Relaxed structures from a DFT study of Si on Ge's site at the 30° Shockley partial in Ge (Fd-3m)

They can include metastable forms and reference structures, such as a clean host or a free molecule. Learned potentials proposed many of the starting structures, and made any amorphous part.

The defect in the dipole's cell (Ge575Si), relaxed in r2SCAN:
576
Lattice="21.4749 -19.7064 0.976 20.3655 19.7064 -0.8394 0 0 16.0607" pbc="T T T"
Ge 12.519 9.423 -0.335
Ge 28.766 10.253 -0.278
Ge 17.226 6.145 -0.163
Ge 26.493 6.963 -0.19
Ge 26.464 9.412 -0.195
Ge 14.86 10.236 -0.212
Ge 14.882 12.706 -0.19
Ge 21.942 2.861 -0.053
Ge 17.279 3.687 -0.094
Ge 24.242 3.691 -0.079
Ge 24.185 6.146 -0.132
Ge 19.547 6.959 -0.134
Ge 19.527 9.417 -0.149
Ge 21.846 10.234 -0.136
Ge 21.853 12.691 -0.114
Ge 17.221 13.516 -0.124
Ge 24.168 13.512 -0.142
Ge 24.205 15.969 -0.076
Ge 17.281 15.977 -0.044
Ge 19.623 16.802 -0.018
Ge 19.745 -0.416 0.086
Ge 15.199 0.405 0.072
Ge 22.044 0.405 0.063
Ge 12.935 -0.43 0.153
Ge 12.97 -2.901 0.286
Ge 26.889 -2.863 0.267
Ge 29.328 -6.947 0.425
Ge 10.747 -6.303 0.46
Ge 31.664 -6.09 0.527
Ge 10.741 -3.896 0.459
Ge 31.667 -3.593 0.465
Ge 8.409 -7.023 0.584
Ge 6.141 -2.896 0.702
Ge 34.039 -2.833 0.879
Ge 6.203 -0.411 0.878
Ge 3.946 0.427 0.977
Ge 41.295 -0.43 1.113
Ge 39.011 0.415 1.173
Ge 4.233 2.886 1.204
Ge 34.262 -0.384 1.349
Ge 6.602 3.687 1.282
Ge 6.649 6.155 1.369
Ge 34.563 3.768 1.495
Ge 34.584 6.207 1.539
Ge 8.998 6.941 1.58
Ge 11.348 10.27 1.641
Ge 32.258 3 1.717
Ge 13.714 6.137 1.747
Ge 29.957 7.011 1.671
Ge 29.942 9.45 1.695
Ge 9.6 -0.654 1.794
Ge 11.435 2.811 1.753
Ge 13.756 3.671 1.832
Ge 27.666 6.155 1.805
Ge 16.043 6.96 1.829
Ge 16.038 9.423 1.811
Ge 25.304 10.227 1.825
Ge 25.314 12.676 1.846
Ge 18.459 2.863 1.938
Ge 25.417 2.867 1.926
Ge 20.771 3.681 1.942
Ge 27.71 3.701 1.86
Ge 20.714 6.137 1.884
Ge 23.023 6.964 1.878
Ge 22.983 9.423 1.892
Ge 18.37 10.237 1.861
Ge 18.377 12.698 1.887
Ge 20.706 13.508 1.909
Ge 30.09 -0.392 2.018
Ge 25.552 0.411 2.017
Ge 20.756 15.968 1.982
Ge 23.076 16.804 1.958
Ge 16.287 -0.419 2.134
Ge 23.252 -0.417 2.06
Ge 11.749 0.383 2.133
Ge 18.586 0.408 2.091
Ge 18.765 -16.818 2.193
Ge 21.088 -15.987 2.172
Ge 21.138 -13.528 2.247
Ge 21.068 -3.69 2.209
Ge 16.421 -2.876 2.225
Ge 23.38 -2.872 2.213
Ge 16.526 -12.687 2.306
Ge 23.465 -12.709 2.264
Ge 16.525 -10.237 2.332
Ge 23.481 -10.247 2.296
Ge 18.837 -9.419 2.292
Ge 25.81 -9.433 2.344
Ge 18.813 -6.965 2.279
Ge 25.798 -6.968 2.323
Ge 14.173 -6.165 2.346
Ge 21.126 -6.147 2.268
Ge 14.129 -3.711 2.291
Ge 28.084 -3.68 2.319
Ge 28.127 -6.146 2.404
Ge 9.582 -3.011 2.433
Ge 30.405 -2.82 2.398
Ge 32.24 0.644 2.357
Ge 30.494 -10.279 2.51
Ge 11.895 -9.46 2.456
Ge 11.882 -7.022 2.479
Ge 32.843 -6.949 2.571
Ge 7.255 -6.218 2.612
Ge 7.276 -3.78 2.655
Ge 35.193 -6.164 2.783
Ge 7.577 0.373 2.802
Ge 35.238 -3.697 2.869
Ge 37.608 -2.897 2.948
Ge 2.831 -0.429 2.978
Ge 0.547 0.415 3.04
Ge 37.894 -0.438 3.174
Ge 35.638 0.4 3.272
Ge 7.801 2.822 3.272
Ge 35.698 2.885 3.448
Ge 10.177 6.081 3.624
Ge 33.429 7.012 3.566
Ge 10.172 3.584 3.686
Ge 31.098 3.886 3.692
Ge 31.092 6.292 3.691
Ge 12.512 6.939 3.726
Ge 12.517 9.424 3.679
Ge 28.788 10.236 3.733
Ge 26.504 6.968 3.822
Ge 26.478 9.419 3.815
Ge 14.855 10.242 3.802
Ge 14.874 12.714 3.831
Ge 14.952 2.857 3.884
Ge 28.869 2.891 3.865
Ge 17.276 3.684 3.924
Ge 24.253 3.684 3.932
Ge 17.224 6.146 3.854
Ge 24.198 6.14 3.876
Ge 19.548 6.965 3.882
Ge 19.565 9.429 3.865
Si 21.846 10.234 3.87
Ge 21.86 12.651 3.898
Ge 17.215 13.517 3.899
Ge 24.172 13.504 3.87
Ge 24.222 15.965 3.934
Ge 28.904 0.42 3.998
Ge 21.95 2.862 3.96
Ge 17.267 15.979 3.982
Ge 19.606 16.805 4.002
Ge 19.794 -0.414 4.088
Ge 26.639 -0.413 4.079
Ge 15.075 0.404 4.121
Ge 22.093 0.407 4.065
Ge 22.22 -16.819 4.172
Ge 17.635 -15.981 4.226
Ge 24.56 -15.988 4.196
Ge 17.594 -3.695 4.232
Ge 24.559 -3.696 4.245
Ge 19.897 -2.869 4.205
Ge 12.768 -0.454 4.232
Ge 17.671 -13.524 4.293
Ge 24.62 -13.527 4.275
Ge 19.987 -12.703 4.265
Ge 26.96 -12.715 4.341
Ge 19.993 -10.244 4.296
Ge 15.367 -9.422 4.349
Ge 22.313 -9.427 4.3
Ge 15.345 -6.972 4.341
Ge 22.292 -6.968 4.285
Ge 24.614 -6.154 4.314
Ge 17.651 -6.149 4.287
Ge 12.972 -2.902 4.308
Ge 26.874 -2.862 4.285
Ge 13.068 -10.264 4.431
Ge 26.986 -10.245 4.366
Ge 29.334 -6.948 4.439
Ge 29.326 -9.432 4.488
Ge 10.7 -6.173 4.484
Ge 31.673 -6.094 4.538
Ge 10.684 -3.71 4.491
Ge 31.686 -3.6 4.474
Ge 8.407 -7.022 4.601
Ge 6.182 -2.93 4.708
Ge 6.398 -0.462 4.823
Ge 34.076 -2.855 4.876
Ge 4.098 0.406 4.941
Ge 32.311 0.638 4.924
Ge 41.228 -0.429 5.172
Ge 38.942 0.413 5.246
Ge 4.255 2.876 5.206
Ge 34.449 -0.422 5.254
Ge 6.616 3.678 5.277
Ge 6.658 6.149 5.373
Ge 34.586 3.777 5.477
Ge 34.592 6.213 5.548
Ge 32.291 2.99 5.599
Ge 9.003 6.939 5.59
Ge 29.952 7.017 5.738
Ge 29.942 9.453 5.737
Ge 11.347 10.272 5.656
Ge 11.404 2.793 5.783
Ge 13.703 6.125 5.766
Ge 27.66 6.158 5.827
Ge 16.036 6.951 5.844
Ge 16.035 9.417 5.817
Ge 22.982 9.422 5.839
Ge 25.303 10.223 5.829
Ge 30.265 -0.366 5.925
Ge 25.412 2.868 5.95
Ge 13.738 3.653 5.852
Ge 27.704 3.704 5.869
Ge 20.716 6.138 5.894
Ge 23.025 6.964 5.877
Ge 18.369 10.231 5.864
Ge 18.381 12.692 5.899
Ge 25.308 12.672 5.865
Ge 20.71 13.505 5.909
Ge 18.464 2.864 5.95
Ge 20.774 3.682 5.955
Ge 20.764 15.967 5.982
Ge 23.087 16.805 5.963
Ge 16.325 -0.421 6.099
Ge 23.224 -0.418 6.108
Ge 18.614 0.409 6.073
Ge 25.514 0.412 6.083
Ge 18.754 -16.818 6.217
Ge 21.079 -15.986 6.195
Ge 21.065 -3.691 6.227
Ge 16.426 -2.877 6.231
Ge 23.375 -2.873 6.231
Ge 21.134 -13.526 6.266
Ge 16.532 -12.684 6.315
Ge 23.46 -12.703 6.282
Ge 16.526 -10.234 6.347
Ge 23.481 -10.241 6.312
Ge 18.838 -9.418 6.309
Ge 18.811 -6.964 6.299
Ge 25.806 -6.96 6.337
Ge 21.123 -6.147 6.286
Ge 14.135 -3.714 6.312
Ge 28.102 -3.661 6.329
Ge 11.574 0.357 6.256
Ge 11.896 -9.464 6.443
Ge 25.813 -9.426 6.361
Ge 11.886 -7.027 6.442
Ge 14.178 -6.168 6.354
Ge 28.138 -6.133 6.415
Ge 30.436 -2.801 6.398
Ge 30.495 -10.28 6.525
Ge 32.838 -6.948 6.591
Ge 7.248 -6.224 6.632
Ge 9.549 -3 6.582
Ge 7.254 -3.788 6.704
Ge 35.183 -6.158 6.809
Ge 35.224 -3.688 6.904
Ge 2.899 -0.426 6.934
Ge 7.391 0.411 6.926
Ge 37.586 -2.887 6.974
Ge 0.614 0.415 7.008
Ge 37.742 -0.418 7.24
Ge 9.529 -0.647 7.257
Ge 7.764 2.845 7.305
Ge 35.441 0.449 7.357
Ge 35.655 2.915 7.473
Ge 10.168 6.085 7.643
Ge 33.432 7.012 7.58
Ge 10.154 3.591 7.707
Ge 31.156 3.7 7.69
Ge 31.139 6.163 7.697
Ge 12.507 6.939 7.742
Ge 12.519 9.423 7.692
Ge 28.765 10.253 7.747
Ge 26.493 6.962 7.839
Ge 26.464 9.411 7.828
Ge 14.86 10.236 7.813
Ge 14.882 12.706 7.84
Ge 29.072 0.446 7.949
Ge 14.965 2.854 7.896
Ge 28.868 2.894 7.873
Ge 17.279 3.687 7.936
Ge 24.242 3.691 7.946
Ge 17.226 6.145 7.868
Ge 24.185 6.147 7.89
Ge 19.548 6.959 7.895
Ge 19.527 9.417 7.881
Ge 21.847 10.233 7.876
Ge 21.853 12.691 7.916
Ge 17.222 13.516 7.906
Ge 24.168 13.511 7.887
Ge 21.942 2.861 7.977
Ge 17.281 15.977 7.985
Ge 24.205 15.968 7.955
Ge 19.623 16.802 8.007
Ge 19.745 -0.417 8.116
Ge 26.764 -0.41 8.06
Ge 15.199 0.405 8.103
Ge 22.044 0.405 8.093
Ge 22.235 -16.819 8.179
Ge 17.615 -15.984 8.246
Ge 24.573 -15.99 8.199
Ge 17.585 -3.693 8.249
Ge 19.888 -2.871 8.222
Ge 12.935 -0.43 8.183
Ge 17.661 -13.525 8.311
Ge 24.627 -13.528 8.282
Ge 19.98 -12.704 8.283
Ge 19.994 -10.245 8.312
Ge 22.314 -9.425 8.316
Ge 22.298 -6.966 8.3
Ge 17.639 -6.149 8.305
Ge 24.621 -6.149 8.328
Ge 24.567 -3.688 8.258
Ge 12.97 -2.901 8.316
Ge 26.889 -2.863 8.297
Ge 26.967 -12.723 8.351
Ge 26.988 -10.25 8.379
Ge 13.05 -10.247 8.448
Ge 15.36 -9.429 8.366
Ge 15.334 -6.978 8.359
Ge 29.325 -9.432 8.502
Ge 29.328 -6.947 8.456
Ge 10.747 -6.303 8.489
Ge 10.741 -3.896 8.489
Ge 31.667 -3.593 8.495
Ge 8.409 -7.023 8.614
Ge 31.664 -6.09 8.557
Ge 6.141 -2.896 8.732
Ge 34.039 -2.833 8.91
Ge 6.203 -0.411 8.908
Ge 3.947 0.427 9.007
Ge 41.295 -0.43 9.14
Ge 39.011 0.415 9.203
Ge 4.233 2.886 9.233
Ge 6.602 3.687 9.312
Ge 34.262 -0.384 9.379
Ge 6.649 6.155 9.399
Ge 34.563 3.769 9.526
Ge 34.584 6.207 9.569
Ge 8.998 6.941 9.61
Ge 32.257 3.001 9.748
Ge 29.956 7.011 9.701
Ge 29.939 9.45 9.723
Ge 11.35 10.27 9.67
Ge 9.599 -0.654 9.823
Ge 11.435 2.81 9.783
Ge 13.713 6.137 9.777
Ge 27.665 6.156 9.835
Ge 16.031 9.423 9.838
Ge 25.313 10.227 9.849
Ge 13.755 3.671 9.862
Ge 27.709 3.702 9.889
Ge 20.713 6.137 9.913
Ge 16.042 6.959 9.859
Ge 23.025 6.956 9.902
Ge 23.002 9.409 9.885
Ge 18.36 10.237 9.885
Ge 18.375 12.698 9.918
Ge 25.313 12.677 9.875
Ge 20.702 13.516 9.934
Ge 30.09 -0.392 10.048
Ge 25.551 0.413 10.047
Ge 18.458 2.862 9.968
Ge 25.416 2.87 9.955
Ge 20.77 3.681 9.973
Ge 20.753 15.975 10.009
Ge 23.076 16.805 9.987
Ge 23.252 -0.417 10.09
Ge 18.586 0.408 10.122
Ge 18.765 -16.818 10.223
Ge 21.088 -15.987 10.202
Ge 21.068 -3.69 10.239
Ge 23.38 -2.871 10.243
Ge 16.286 -0.42 10.164
Ge 11.748 0.383 10.163
Ge 21.139 -13.528 10.278
Ge 16.526 -12.687 10.336
Ge 23.465 -12.709 10.294
Ge 23.481 -10.247 10.326
Ge 18.836 -9.419 10.322
Ge 18.813 -6.965 10.309
Ge 21.126 -6.146 10.298
Ge 14.128 -3.711 10.322
Ge 28.084 -3.679 10.35
Ge 16.421 -2.876 10.255
Ge 16.524 -10.237 10.362
Ge 25.811 -9.432 10.374
Ge 25.798 -6.968 10.353
Ge 14.172 -6.166 10.376
Ge 28.127 -6.145 10.435
Ge 30.405 -2.819 10.428
Ge 32.24 0.644 10.388
Ge 30.495 -10.279 10.54
Ge 11.893 -9.461 10.485
Ge 11.881 -7.022 10.51
Ge 9.582 -3.011 10.463
Ge 32.844 -6.949 10.601
Ge 7.255 -6.218 10.642
Ge 7.277 -3.779 10.685
Ge 35.193 -6.164 10.812
Ge 7.578 0.374 10.832
Ge 35.239 -3.697 10.899
Ge 37.608 -2.896 10.977
Ge 2.831 -0.428 11.008
Ge 0.547 0.414 11.069
Ge 37.894 -0.438 11.204
Ge 35.638 0.4 11.303
Ge 7.801 2.823 11.302
Ge 35.698 2.885 11.479
Ge 33.428 7.012 11.597
Ge 10.172 3.584 11.716
Ge 31.098 3.886 11.722
Ge 10.177 6.081 11.654
Ge 31.091 6.293 11.721
Ge 12.516 9.424 11.71
Ge 12.512 6.939 11.756
Ge 26.476 9.418 11.846
Ge 14.853 10.241 11.833
Ge 28.787 10.236 11.764
Ge 14.949 2.854 11.914
Ge 28.868 2.892 11.895
Ge 17.218 6.139 11.884
Ge 24.199 6.14 11.907
Ge 19.541 6.955 11.912
Ge 26.505 6.968 11.852
Ge 19.525 9.415 11.895
Ge 21.845 10.234 11.9
Ge 14.874 12.713 11.861
Ge 21.86 12.693 11.928
Ge 17.214 13.518 11.929
Ge 24.179 13.513 11.9
Ge 28.904 0.421 12.028
Ge 21.95 2.862 11.99
Ge 17.272 3.679 11.954
Ge 24.252 3.685 11.962
Ge 17.267 15.979 12.012
Ge 24.226 15.973 11.965
Ge 19.605 16.807 12.032
Ge 19.794 -0.414 12.118
Ge 26.638 -0.411 12.109
Ge 22.093 0.408 12.095
Ge 22.22 -16.819 12.202
Ge 24.56 -15.988 12.226
Ge 19.896 -2.87 12.235
Ge 15.074 0.401 12.152
Ge 17.635 -15.981 12.256
Ge 17.671 -13.524 12.323
Ge 24.62 -13.527 12.305
Ge 19.987 -12.703 12.295
Ge 19.993 -10.244 12.326
Ge 22.313 -9.427 12.33
Ge 22.292 -6.968 12.316
Ge 24.614 -6.154 12.344
Ge 17.65 -6.15 12.318
Ge 17.594 -3.696 12.263
Ge 24.559 -3.695 12.276
Ge 12.971 -2.904 12.339
Ge 26.873 -2.861 12.316
Ge 12.766 -0.456 12.262
Ge 26.96 -12.715 12.372
Ge 26.987 -10.245 12.396
Ge 15.365 -9.422 12.38
Ge 15.345 -6.972 12.372
Ge 13.065 -10.264 12.462
Ge 29.327 -9.432 12.519
Ge 29.334 -6.948 12.469
Ge 10.699 -6.174 12.514
Ge 10.683 -3.711 12.521
Ge 31.686 -3.6 12.504
Ge 8.406 -7.023 12.631
Ge 31.673 -6.094 12.568
Ge 6.185 -2.926 12.738
Ge 34.076 -2.856 12.907
Ge 6.4 -0.459 12.854
Ge 4.098 0.407 12.971
Ge 32.311 0.638 12.954
Ge 41.227 -0.427 13.203
Ge 4.255 2.876 13.237
Ge 34.449 -0.422 13.285
Ge 38.942 0.414 13.276
Ge 6.616 3.678 13.308
Ge 6.658 6.149 13.403
Ge 34.586 3.777 13.507
Ge 32.291 2.99 13.629
Ge 34.592 6.213 13.578
Ge 9.003 6.939 13.62
Ge 11.349 10.271 13.688
Ge 11.403 2.792 13.814
Ge 13.702 6.124 13.797
Ge 29.952 7.017 13.769
Ge 29.939 9.453 13.77
Ge 13.737 3.652 13.883
Ge 27.703 3.705 13.9
Ge 20.715 6.138 13.926
Ge 27.659 6.158 13.858
Ge 16.034 6.95 13.875
Ge 23.027 6.955 13.913
Ge 16.028 9.416 13.851
Ge 23.001 9.409 13.907
Ge 18.359 10.231 13.9
Ge 25.311 10.224 13.865
Ge 18.38 12.693 13.929
Ge 25.307 12.673 13.897
Ge 20.707 13.515 13.945
Ge 30.265 -0.366 13.955
Ge 18.463 2.863 13.98
Ge 25.411 2.871 13.982
Ge 20.773 3.682 13.985
Ge 20.762 15.974 14.016
Ge 23.087 16.807 13.993
Ge 16.324 -0.421 14.129
Ge 23.224 -0.418 14.139
Ge 18.614 0.409 14.103
Ge 25.513 0.414 14.114
Ge 18.754 -16.818 14.248
Ge 21.079 -15.986 14.225
Ge 21.134 -13.526 14.297
Ge 16.532 -12.684 14.345
Ge 23.46 -12.703 14.313
Ge 23.481 -10.241 14.342
Ge 18.837 -9.418 14.339
Ge 18.811 -6.964 14.329
Ge 21.123 -6.147 14.317
Ge 14.134 -3.715 14.343
Ge 21.065 -3.691 14.257
Ge 16.426 -2.877 14.262
Ge 23.375 -2.872 14.262
Ge 11.574 0.356 14.287
Ge 16.526 -10.234 14.376
Ge 25.813 -9.426 14.391
Ge 25.806 -6.96 14.367
Ge 14.178 -6.168 14.384
Ge 28.138 -6.133 14.445
Ge 28.102 -3.661 14.359
Ge 30.436 -2.801 14.428
Ge 11.894 -9.465 14.474
Ge 11.886 -7.028 14.473
Ge 30.496 -10.28 14.556
Ge 32.838 -6.948 14.622
Ge 9.549 -3 14.613
Ge 7.247 -6.224 14.663
Ge 7.254 -3.788 14.734
Ge 35.183 -6.159 14.839
Ge 35.225 -3.688 14.935
Ge 37.586 -2.887 15.005
Ge 2.899 -0.425 14.965
Ge 0.613 0.414 15.04
Ge 7.392 0.412 14.957
Ge 9.529 -0.648 15.288
Ge 37.742 -0.418 15.27
Ge 7.765 2.846 15.336
Ge 35.441 0.448 15.387
Ge 35.655 2.915 15.503
Ge 33.432 7.012 15.61
Ge 10.154 3.591 15.738
Ge 31.156 3.7 15.72
Ge 10.168 6.085 15.674
Ge 31.139 6.163 15.727
Ge 12.507 6.939 15.773
Ge 14.965 2.854 15.926
Ge 28.868 2.894 15.903
Ge 29.072 0.446 15.98
Ge 26.764 -0.41 16.09
Ge 22.235 -16.819 16.21
Ge 24.573 -15.99 16.23
Ge 17.615 -15.984 16.277
Ge 17.661 -13.524 16.341
Ge 24.626 -13.529 16.313
Ge 19.98 -12.704 16.313
Ge 19.994 -10.245 16.342
Ge 22.314 -9.425 16.346
Ge 22.298 -6.966 16.33
Ge 17.639 -6.149 16.335
Ge 17.585 -3.693 16.28
Ge 24.567 -3.688 16.288
Ge 19.888 -2.871 16.252
Ge 26.967 -12.723 16.381
Ge 26.988 -10.251 16.409
Ge 15.361 -9.429 16.396
Ge 15.334 -6.978 16.39
Ge 24.621 -6.149 16.358
Ge 13.05 -10.247 16.478
Ge 29.325 -9.432 16.532
